Relaxed surfaces of Fe3Co2Ga3 (R3m)

Miller indices refer to the conventional cell with roughly a = 4.1 Å, c = 20.0 Å. A slab's termination, or an adsorbate's site, needn't be the most stable one. Unless it was free, the lattice is the bulk crystal's, which may come from another functional.

A (0001) slab (8 Co, 12 Fe and 12 Ga atoms, net moment 41 μB), relaxed in r2SCAN with the first 12 atoms held:
32
Lattice="4.0904 0 0 0 7.0847 0 0 0 27.5129" pbc="T T F"
Co 0 0 12.141
Co 2.045 3.542 12.141
Ga 2.045 1.181 12.944
Ga 0 4.723 12.944
Fe 0 2.362 13.756
Fe 2.045 5.904 13.756
Ga 0 0 14.686
Ga 2.045 3.542 14.686
Co 2.045 1.181 15.396
Co 0 4.723 15.396
Fe 0 2.362 16.262
Fe 2.045 5.904 16.262
Fe 0 0.034 7.431
Ga 2.045 1.465 7.796
Ga 0 4.641 7.951
Co 2.045 6.088 8.611
Co 0 2.303 8.752
Fe 2.045 3.587 9.459
Fe 0 -0.001 9.756
Fe 2.045 1.246 10.405
Fe 0 4.692 10.429
Ga 2.045 5.905 11.129
Ga 0 2.371 11.203
Fe 2.045 3.588 17.119
Fe 0 6.998 17.22
Ga 2.045 1.21 17.689
Ga 0 4.615 17.998
Co 2.045 6.001 18.802
Co 0 2.107 18.893
Ga 2.045 3.639 19.665
Ga 0 6.76 19.889
Fe 2.045 1.129 20.074

A (0001) slab (4 Co, 6 Fe and 6 Ga atoms, net moment 20.2 μB), relaxed in r2SCAN with the first 6 atoms held:
16
Lattice="4.0904 0 0 -2.0452 3.5424 0 0 0 26.7009" pbc="T T F"
Ga 0 2.362 11.183
Co 0 0 12.141
Ga 2.045 1.181 12.944
Fe 0 2.362 13.756
Ga 0 0 14.686
Co 2.045 1.181 15.396
Fe 0 0 7.369
Ga 2.045 1.181 7.999
Co 0 2.362 8.612
Fe 0 0 9.71
Fe 2.045 1.181 10.469
Fe 0 2.362 16.247
Fe 0 0 17.15
Ga 2.045 1.181 17.915
Co 0 2.362 18.703
Ga 0 0 19.706

A (11-20) slab (10 Co, 15 Fe and 15 Ga atoms, net moment 52.6 μB), relaxed in r2SCAN:
40
Lattice="7.0847 0 0 2.3616 6.6864 0 0 0 22.3207" pbc="T T F"
Ga 4.929 5.681 6.734
Ga 4.966 0.731 6.862
Ga 2.373 3.852 6.876
Fe 4.768 3.196 7.015
Co 2.514 1.438 7.238
Fe 7.139 2.313 7.164
Fe 2.549 6.348 7.18
Co 7.234 4.873 7.251
Fe 3.453 0.068 8.968
Fe 8.178 3.472 9.023
Co 5.843 1.748 9.107
Ga 5.78 4.185 9.142
Co 3.462 5.066 9.065
Ga 1.123 0.966 9.187
Fe 3.516 2.57 9.153
Ga 8.184 5.982 9.216
Fe 7.018 0.118 11.16
Ga 4.597 0.995 11.16
Co 2.268 1.83 11.16
Fe 6.981 2.599 11.16
Fe 4.594 3.502 11.16
Ga 2.221 4.255 11.16
Co 6.919 5.123 11.16
Ga 4.655 6.025 11.16
Ga 1.123 0.966 13.134
Ga 8.184 5.982 13.104
Co 5.843 1.748 13.213
Fe 3.516 2.57 13.168
Ga 5.78 4.185 13.179
Fe 8.178 3.472 13.298
Co 3.462 5.066 13.256
Fe 3.453 0.068 13.352
Co 2.514 1.438 15.082
Co 7.234 4.873 15.07
Fe 2.549 6.348 15.141
Fe 7.139 2.313 15.157
Fe 4.768 3.196 15.306
Ga 2.373 3.852 15.445
Ga 4.966 0.731 15.459
Ga 4.929 5.681 15.587

A (01-18) slab (10 Co, 15 Fe and 15 Ga atoms, net moment 52.8 μB), relaxed in r2SCAN with the first 8 atoms held:
40
Lattice="4.0904 0 0 0 11.5733 0 0 0 22.4568" pbc="T T F"
Fe 0 1.44 11.215
Ga 0 4.296 11.163
Ga 0 7.242 11.237
Fe 2.045 8.675 11.217
Co 2.045 11.549 11.191
Fe 2.045 2.914 11.254
Co 2.045 5.814 11.263
Ga 0 10.175 11.294
Ga 0 1.433 6.848
Ga 0 10.068 6.885
Ga 0 4.391 7.026
Fe 2.045 2.905 7.129
Fe 2.045 8.673 7.078
Co 2.045 5.737 7.249
Fe 0 7.14 7.252
Co 2.045 0.072 7.366
Fe 0 11.561 9.003
Co 0 2.897 9.144
Fe 2.045 4.297 9.21
Fe 0 5.773 9.187
Ga 2.045 7.205 9.173
Co 0 8.693 9.172
Ga 2.045 10.07 9.216
Ga 2.045 1.544 9.303
Ga 2.045 1.384 13.105
Ga 2.045 4.28 13.215
Fe 0 5.745 13.295
Ga 2.045 7.319 13.323
Co 0 8.694 13.27
Fe 2.045 10.111 13.262
Fe 0 0.024 13.404
Co 0 2.847 13.429
Co 2.045 5.702 15.149
Co 2.045 0.099 15.203
Fe 2.045 2.771 15.23
Fe 0 7.216 15.185
Fe 2.045 8.756 15.384
Ga 0 10.099 15.435
Ga 0 4.417 15.577
Ga 0 1.408 15.713

A (01-15) slab (8 Co, 12 Fe and 12 Ga atoms, net moment 42.6 μB), relaxed in r2SCAN with the first 12 atoms held:
32
Lattice="4.0904 0 0 2.0452 8.9199 0 0 0 24.4607" pbc="T T F"
Ga 4.09 5.679 10.453
Fe 2.045 4.2 10.723
Ga 4.09 2.81 11.07
Co 2.045 1.427 11.424
Ga 2.045 8.846 11.675
Fe 4.09 7.522 12.08
Fe 2.045 6.078 12.381
Co 4.09 4.648 12.693
Ga 2.045 3.334 13.108
Fe 4.09 1.856 13.378
Ga 2.045 0.466 13.726
Co 2.045 8.002 14.079
Fe 4.09 1.731 7.278
Ga 2.045 7.97 7.614
Co 2.045 0.33 7.679
Ga 2.045 5.054 8.089
Fe 4.09 6.545 8.09
Ga 2.045 2.453 8.813
Co 4.09 3.867 8.803
Fe 4.09 0.969 9.412
Fe 4.09 8.419 9.854
Co 2.045 7.007 10.003
Ga 4.091 6.476 14.224
Fe 2.046 5.22 14.778
Fe 4.092 3.775 14.917
Co 2.047 2.29 15.545
Ga 4.092 0.888 15.871
Fe 4.092 8.234 15.99
Co 4.092 5.696 16.559
Ga 2.047 7.07 16.768
Fe 4.092 3.035 17.106
Ga 2.047 4.372 17.163
